Relaxed structures: In0.1875Al0.8125As0.1875Sb0.8125/AlAs0.0625Sb0.9375 on GaSb(001)

Each layer is strained to the substrate's lattice, and an alloy is one quasirandom cell.

A superlattice of the two layers (Al43As6In5Sb42), relaxed in r2SCAN:
96
Lattice="8.6394 0 0 0 8.6394 0 0 0 36.9546" pbc="T T T"
Al 0.058 4.31 0.682
Al 4.268 4.281 0.684
In 0.042 0.009 0.766
Al 4.274 0.053 0.8
Sb 6.483 4.215 2.154
Sb 6.411 0.13 2.341
Sb 2.165 4.304 2.313
Sb 2.225 0.03 2.501
In 6.422 6.439 3.825
Al 6.564 2.231 3.93
Al 2.202 6.422 3.921
Al 2.071 2.236 3.999
Sb 4.346 2.211 5.445
As 8.609 2.297 5.365
Sb 0.042 6.365 5.423
Sb 4.266 6.447 5.589
In -0.001 0.105 6.874
Al 4.318 0.058 7.007
Al 8.546 4.215 6.969
Al 4.43 4.272 7.105
Sb 2.137 4.272 8.475
As 6.517 4.271 8.475
Sb 2.2 0.05 8.593
Sb 6.438 0.028 8.581
Al 6.474 6.333 9.911
Al 6.557 2.29 10.016
Al 2.178 6.438 10.01
Al 2.067 2.209 10.119
As 8.613 2.279 11.436
Sb 4.332 2.207 11.532
Sb 8.615 6.363 11.464
Sb 4.355 6.429 11.574
In 8.622 0.098 12.944
Al 8.637 4.196 13.002
Al 4.331 0.035 13.059
Al 4.322 4.278 13.167
Sb 2.201 0.033 14.646
Sb 6.432 0.13 14.641
Sb 6.533 4.185 14.637
Sb 2.105 4.268 14.638
Al 2.137 6.47 16.129
In 6.497 6.489 16.198
Al 6.591 2.142 16.339
Al 2.063 2.152 16.261
As 0.04 2.116 17.744
Sb 4.296 2.144 17.744
Sb 0.113 6.498 17.811
Sb 4.203 6.489 17.783
Al 0.033 4.187 19.158
Al 4.189 0.014 19.334
Al 0.119 0.11 19.26
Al 4.293 4.303 19.268
Sb 6.494 0.018 20.714
Sb 6.511 4.299 20.72
As 2.134 0.039 20.764
Sb 2.131 4.286 20.782
Al 2.157 2.053 22.242
Al 6.508 6.485 22.244
Al 2.13 6.59 22.175
Al 6.479 2.153 22.286
Sb 4.303 6.494 23.743
Sb 0.009 2.143 23.811
Sb 4.308 2.142 23.807
Sb 0.017 6.498 23.796
Al 0.012 4.323 25.339
Al 4.307 4.333 25.323
Al 4.323 8.623 25.345
Al 8.635 8.637 25.362
Sb 2.163 4.323 26.894
Sb 6.477 4.324 26.898
Sb 2.161 8.637 26.892
Sb 6.477 8.635 26.898
Al 2.159 2.159 28.438
Al 2.156 6.482 28.44
Al 6.481 2.144 28.459
Al 6.484 6.497 28.461
Sb 0.015 2.142 30.015
Sb 4.306 2.132 29.998
Sb 0.013 6.499 30.008
Sb 4.308 6.511 29.99
Al 4.322 4.327 31.481
Al 8.638 4.327 31.531
Al 0.101 8.634 31.607
Al 4.222 8.636 31.599
Sb 2.186 4.335 33.035
As 2.166 8.627 33.036
Sb 6.453 4.329 33.059
Sb 6.477 8.636 33.062
Al 2.173 2.057 34.445
Al 2.19 6.585 34.502
Al 6.462 2.16 34.598
Al 6.447 6.486 34.622
Sb 0.053 2.213 36.021
Sb 4.261 2.124 36.09
Sb 0.036 6.43 36.051
Sb 4.281 6.525 36.182
